Relaxed structures from a DFT study of the ligand transfer F* + HCl → Cl* + HF, which hands Cl to a top Mg atom (originally bonded to 5 F) on MgF2(110)

They can include metastable forms and reference structures, such as a clean host or a free molecule. Learned potentials proposed many of the starting structures, and made any amorphous part.

A slab (96 F and 48 Mg atoms), relaxed in r2SCAN+rVV10 with the first 40 atoms held:
144
Lattice="13.0206 0 0 6.5103 12.1487 0 0 0 22.5" pbc="T T F"
F 0.002 -0.001 6
F 6.512 -0.001 6
F 6.512 3.036 6
F 13.023 3.036 6
F 6.512 6.074 6
F 13.022 6.073 6
F 6.512 9.111 6
F 13.022 9.111 6
Mg 6.51 1.518 7.135
Mg 13.02 1.518 7.135
Mg 6.51 4.555 7.135
Mg 13.02 4.555 7.135
Mg 6.51 7.592 7.135
Mg 13.02 7.592 7.135
Mg 6.51 10.629 7.135
Mg 13.02 10.629 7.135
F 2.028 1.517 7.167
F 4.482 1.518 7.162
F 8.538 1.517 7.167
F 10.992 1.518 7.162
F 4.481 4.555 7.162
F 8.538 4.554 7.167
F 10.992 4.554 7.162
F 15.048 4.555 7.167
F 4.481 7.592 7.163
F 8.538 7.591 7.167
F 10.992 7.591 7.162
F 15.048 7.592 7.167
F 8.538 10.629 7.167
F 10.992 10.629 7.162
F 15.048 10.629 7.167
F 17.503 10.629 7.162
Mg 3.255 -0.001 7.346
Mg 9.765 -0.001 7.346
Mg 3.255 3.036 7.346
Mg 9.765 3.036 7.346
Mg 3.255 6.074 7.346
Mg 9.765 6.073 7.346
Mg 9.765 9.11 7.346
Mg 16.275 9.111 7.346
F -0.002 -0.001 8.551
F 6.508 -0.001 8.551
F 6.508 3.036 8.551
F 13.019 3.037 8.551
F 6.508 6.074 8.551
F 13.018 6.074 8.551
F 6.508 9.111 8.551
F 13.019 9.111 8.551
F 3.257 -0.001 9.259
F 9.767 -0.001 9.259
F 3.257 3.036 9.259
F 9.767 3.036 9.259
F 3.257 6.074 9.259
F 9.767 6.073 9.259
F 9.767 9.11 9.259
F 16.278 9.111 9.259
Mg 0 -0.001 10.534
Mg 6.511 -0.001 10.534
F 1.299 1.518 10.532
Mg 3.256 1.518 10.533
F 5.212 1.518 10.536
F 7.809 1.518 10.532
Mg 9.766 1.518 10.533
F 11.722 1.518 10.535
Mg 6.511 3.037 10.534
Mg 13.021 3.037 10.534
Mg 3.256 4.555 10.533
F 5.212 4.555 10.536
F 7.81 4.555 10.532
Mg 9.766 4.555 10.533
F 11.722 4.555 10.535
F 14.32 4.555 10.532
Mg 6.511 6.074 10.534
Mg 13.021 6.074 10.534
F 5.212 7.592 10.536
F 7.809 7.592 10.532
Mg 9.766 7.592 10.533
F 11.722 7.592 10.536
F 14.32 7.592 10.532
Mg 16.276 7.592 10.533
Mg 6.511 9.111 10.534
Mg 13.021 9.111 10.534
F 7.81 10.629 10.532
Mg 9.766 10.629 10.533
F 11.722 10.629 10.536
F 14.32 10.629 10.532
Mg 16.276 10.63 10.534
F 18.233 10.629 10.536
F 3.254 -0.001 11.807
F 9.765 -0.001 11.807
F 3.254 3.036 11.807
F 9.765 3.036 11.807
F 3.254 6.074 11.807
F 9.764 6.073 11.807
F 9.765 9.111 11.807
F 16.275 9.111 11.808
F 0.003 0 12.517
F 6.513 -0.001 12.518
F 6.514 3.036 12.517
F 13.024 3.036 12.517
F 6.513 6.073 12.517
F 13.023 6.073 12.518
F 6.514 9.111 12.517
F 13.024 9.111 12.517
Mg 3.257 -0.001 13.72
Mg 9.767 0 13.72
Mg 3.255 3.037 13.72
Mg 9.766 3.036 13.72
Mg 3.257 6.074 13.72
Mg 9.767 6.074 13.72
Mg 9.767 9.111 13.72
Mg 16.277 9.111 13.72
F 2.03 1.517 13.904
F 4.484 1.518 13.9
Mg 6.511 1.518 13.933
F 8.54 1.517 13.904
F 10.994 1.518 13.9
Mg 13.022 1.517 13.933
F 4.484 4.555 13.9
Mg 6.512 4.555 13.933
F 8.54 4.555 13.903
F 10.994 4.555 13.9
Mg 13.022 4.555 13.933
F 15.05 4.556 13.903
F 4.484 7.592 13.9
Mg 6.512 7.592 13.933
F 8.54 7.592 13.904
F 10.994 7.592 13.899
Mg 13.022 7.592 13.933
F 15.05 7.592 13.904
Mg 6.512 10.629 13.933
F 8.54 10.629 13.903
F 10.994 10.629 13.9
Mg 13.022 10.629 13.933
F 15.05 10.63 13.903
F 17.504 10.629 13.9
F 6.509 -0.001 15.068
F 6.511 3.036 15.068
F 13.021 3.036 15.067
F 6.51 6.073 15.068
F 13.02 6.074 15.068
F 6.511 9.111 15.068
F 13.021 9.111 15.068
F 6.51 12.147 15.068

A slab (1 Cl, 96 F, 1 H and 48 Mg atoms), relaxed in r2SCAN+rVV10 with the first 40 atoms held:
146
Lattice="13.0206 0 0 6.5103 12.1487 0 0 0 22.5" pbc="T T F"
F 0.002 -0.001 6
F 6.512 -0.001 6
F 6.512 3.036 6
F 13.023 3.036 6
F 6.512 6.074 6
F 13.022 6.073 6
F 6.512 9.111 6
F 13.022 9.111 6
Mg 6.51 1.518 7.135
Mg 13.02 1.518 7.135
Mg 6.51 4.555 7.135
Mg 13.02 4.555 7.135
Mg 6.51 7.592 7.135
Mg 13.02 7.592 7.135
Mg 6.51 10.629 7.135
Mg 13.02 10.629 7.135
F 2.028 1.517 7.167
F 4.482 1.518 7.162
F 8.538 1.517 7.167
F 10.992 1.518 7.162
F 4.481 4.555 7.162
F 8.538 4.554 7.167
F 10.992 4.554 7.162
F 15.048 4.555 7.167
F 4.481 7.592 7.163
F 8.538 7.591 7.167
F 10.992 7.591 7.162
F 15.048 7.592 7.167
F 8.538 10.629 7.167
F 10.992 10.629 7.162
F 15.048 10.629 7.167
F 17.503 10.629 7.162
Mg 3.255 -0.001 7.346
Mg 9.765 -0.001 7.346
Mg 3.255 3.036 7.346
Mg 9.765 3.036 7.346
Mg 3.255 6.074 7.346
Mg 9.765 6.073 7.346
Mg 9.765 9.11 7.346
Mg 16.275 9.111 7.346
F 6.505 0.002 8.546
F 6.505 3.036 8.55
F 6.505 6.07 8.546
F 13.015 6.074 8.55
F 6.503 9.11 8.549
F 13.013 9.112 8.549
F 19.525 12.147 8.55
F 13.015 3.036 8.551
F 3.271 0.01 9.26
F 9.773 -0.001 9.259
F 3.274 3.036 9.271
F 9.772 3.036 9.258
F 3.271 6.062 9.26
F 9.774 6.073 9.26
F 9.777 9.108 9.257
F 16.288 9.114 9.257
Mg 0.008 0 10.533
F 1.301 1.517 10.526
F 7.815 1.517 10.519
Mg 9.772 1.517 10.53
F 11.725 1.517 10.541
Mg 6.52 3.036 10.525
Mg 13.029 3.036 10.535
F 7.815 4.555 10.519
Mg 9.772 4.555 10.53
F 11.725 4.556 10.542
F 14.322 4.555 10.526
Mg 6.518 6.079 10.519
Mg 13.028 6.073 10.533
F 5.217 7.593 10.54
F 7.815 7.597 10.511
Mg 9.769 7.591 10.534
F 11.725 7.59 10.545
F 14.321 7.595 10.515
Mg 16.278 7.593 10.522
Mg 6.514 9.113 10.533
Mg 13.025 9.109 10.533
F 7.811 10.626 10.515
Mg 9.768 10.628 10.522
F 11.727 10.628 10.54
F 14.325 10.625 10.511
Mg 16.28 10.63 10.534
F 18.235 10.631 10.544
Mg 13.028 12.142 10.519
Mg 3.259 1.526 10.565
F 5.224 1.52 10.567
Mg 3.259 4.547 10.565
F 5.224 4.553 10.567
F 9.751 0.004 11.813
F 3.231 3.036 11.847
F 9.758 3.036 11.807
F 9.751 6.069 11.813
F 16.26 6.096 11.797
F 9.759 9.109 11.805
F 16.269 9.113 11.806
F 9.749 12.125 11.797
F 6.602 3.036 12.527
F 13.024 3.036 12.516
F 6.579 6.097 12.499
F 13.037 6.08 12.516
F 6.536 9.11 12.519
F 13.047 9.112 12.519
F 6.526 12.142 12.515
F 13.089 12.124 12.499
Mg 9.777 0 13.726
F 4.534 1.488 13.733
Mg 9.804 3.036 13.715
F 4.534 4.584 13.732
Mg 3.269 6.074 13.707
Mg 9.777 6.073 13.726
Mg 9.776 9.112 13.718
Mg 16.286 9.11 13.718
Mg 9.779 12.147 13.707
Mg 3.267 3.036 13.821
F 2.04 1.493 13.894
Mg 6.525 1.489 13.851
F 8.546 1.54 13.948
F 11.006 1.512 13.888
Mg 13.045 1.514 13.93
F 8.546 4.532 13.948
Mg 6.525 4.583 13.85
F 11.006 4.561 13.888
Mg 13.045 4.558 13.931
F 15.06 4.58 13.894
F 4.5 7.593 13.883
Mg 6.523 7.597 13.937
F 8.551 7.588 13.933
F 11.003 7.594 13.885
Mg 13.033 7.591 13.934
F 15.062 7.596 13.918
Mg 6.523 10.63 13.934
F 8.552 10.625 13.918
F 11.01 10.628 13.884
Mg 13.033 10.624 13.937
F 15.061 10.633 13.933
F 17.513 10.627 13.885
F 6.5 0.025 15.049
F 6.5 6.048 15.048
F 6.379 3.036 15.081
F 13.023 3.036 15.062
F 13.007 6.075 15.069
F 6.509 9.111 15.073
F 13.019 9.11 15.073
F 19.517 12.146 15.069
H 5.155 3.037 15.839
Cl 3.858 3.038 16.304

A slab (1 Cl, 95 F and 48 Mg atoms), relaxed in r2SCAN+rVV10 with the first 40 atoms held:
144
Lattice="13.0206 0 0 6.5103 12.1487 0 0 0 22.5" pbc="T T F"
F 0.002 -0.001 6
F 6.512 -0.001 6
F 6.512 3.036 6
F 13.023 3.036 6
F 6.512 6.074 6
F 13.022 6.073 6
F 6.512 9.111 6
F 13.022 9.111 6
Mg 6.51 1.518 7.135
Mg 13.02 1.518 7.135
Mg 6.51 4.555 7.135
Mg 13.02 4.555 7.135
Mg 6.51 7.592 7.135
Mg 13.02 7.592 7.135
Mg 6.51 10.629 7.135
Mg 13.02 10.629 7.135
F 2.028 1.517 7.167
F 4.482 1.518 7.162
F 8.538 1.517 7.167
F 10.992 1.518 7.162
F 4.481 4.555 7.162
F 8.538 4.554 7.167
F 10.992 4.554 7.162
F 15.048 4.555 7.167
F 4.481 7.592 7.163
F 8.538 7.591 7.167
F 10.992 7.591 7.162
F 15.048 7.592 7.167
F 8.538 10.629 7.167
F 10.992 10.629 7.162
F 15.048 10.629 7.167
F 17.503 10.629 7.162
Mg 3.255 -0.001 7.346
Mg 9.765 -0.001 7.346
Mg 3.255 3.036 7.346
Mg 9.765 3.036 7.346
Mg 3.255 6.074 7.346
Mg 9.765 6.073 7.346
Mg 9.765 9.11 7.346
Mg 16.275 9.111 7.346
F 6.508 0 8.548
F 6.509 3.036 8.55
F 6.508 6.073 8.548
F 6.509 9.111 8.546
F 13.019 9.11 8.547
F 13.019 0.003 8.551
F 13.02 3.036 8.566
F 13.019 6.069 8.551
F 3.246 0.003 9.258
F 9.773 0.004 9.259
F 3.245 3.036 9.261
F 9.773 3.036 9.261
F 9.773 6.069 9.259
F 16.267 6.069 9.259
F 9.764 9.11 9.256
F 16.274 9.111 9.256
Mg 6.508 0.002 10.531
Mg 3.254 1.519 10.538
F 5.21 1.519 10.528
F 7.808 1.519 10.53
Mg 9.764 1.519 10.538
Mg 6.509 3.036 10.533
Mg 3.254 4.554 10.539
F 5.21 4.553 10.528
F 7.808 4.554 10.53
Mg 9.764 4.553 10.538
Mg 6.508 6.071 10.531
Mg 13.018 6.077 10.529
F 5.21 7.59 10.523
F 7.808 7.588 10.526
Mg 9.764 7.592 10.53
F 11.721 7.595 10.526
F 14.318 7.594 10.529
Mg 16.275 7.592 10.53
Mg 6.509 9.107 10.526
Mg 13.019 9.115 10.526
F 7.807 10.627 10.529
Mg 9.765 10.629 10.53
F 11.721 10.632 10.523
F 14.318 10.633 10.526
Mg 16.274 10.63 10.53
F 18.231 10.626 10.526
Mg 6.508 12.144 10.529
F 1.294 1.522 10.562
F 11.724 1.522 10.559
Mg 13.019 3.036 10.567
F 11.724 4.55 10.559
F 14.314 4.551 10.562
F 3.261 3.036 11.812
F 9.758 3.036 11.813
F 3.265 6.078 11.803
F 9.76 6.077 11.804
F 9.764 9.11 11.801
F 16.275 9.111 11.801
F 9.775 12.144 11.803
F 16.27 12.145 11.804
F 6.502 0.008 12.514
F 6.505 3.036 12.517
F 6.502 6.064 12.514
F 13.011 6.097 12.507
F 6.506 9.092 12.506
F 13.016 9.129 12.506
F 6.501 12.125 12.507
F 13.014 3.036 12.609
Mg 3.233 3.036 13.73
Mg 9.771 3.036 13.73
Mg 3.256 6.078 13.716
Mg 9.762 6.078 13.717
Mg 9.76 9.11 13.714
Mg 16.27 9.111 13.714
Mg 9.766 12.143 13.716
Mg 16.273 12.143 13.717
F 2.013 1.499 13.853
F 4.47 1.522 13.914
Mg 6.506 1.524 13.936
F 8.542 1.518 13.906
F 10.998 1.506 13.869
Mg 13.017 1.451 13.93
Mg 6.506 4.549 13.936
F 4.47 4.55 13.914
F 8.542 4.554 13.906
F 10.998 4.567 13.868
Mg 13.017 4.621 13.93
F 15.034 4.573 13.853
F 4.48 7.593 13.899
Mg 6.507 7.575 13.929
F 8.533 7.59 13.893
F 10.988 7.601 13.887
Mg 13.017 7.632 13.913
F 15.045 7.598 13.88
Mg 6.506 10.589 13.913
F 8.535 10.623 13.88
F 10.99 10.628 13.899
Mg 13.017 10.646 13.929
F 15.044 10.631 13.893
F 17.498 10.62 13.887
F 6.507 0.007 15.068
F 6.515 3.036 15.071
F 6.506 6.065 15.067
F 13.015 6.138 15.055
F 6.512 9.088 15.062
F 13.023 9.133 15.062
F 6.505 12.084 15.055
Cl 13.038 3.036 15.72
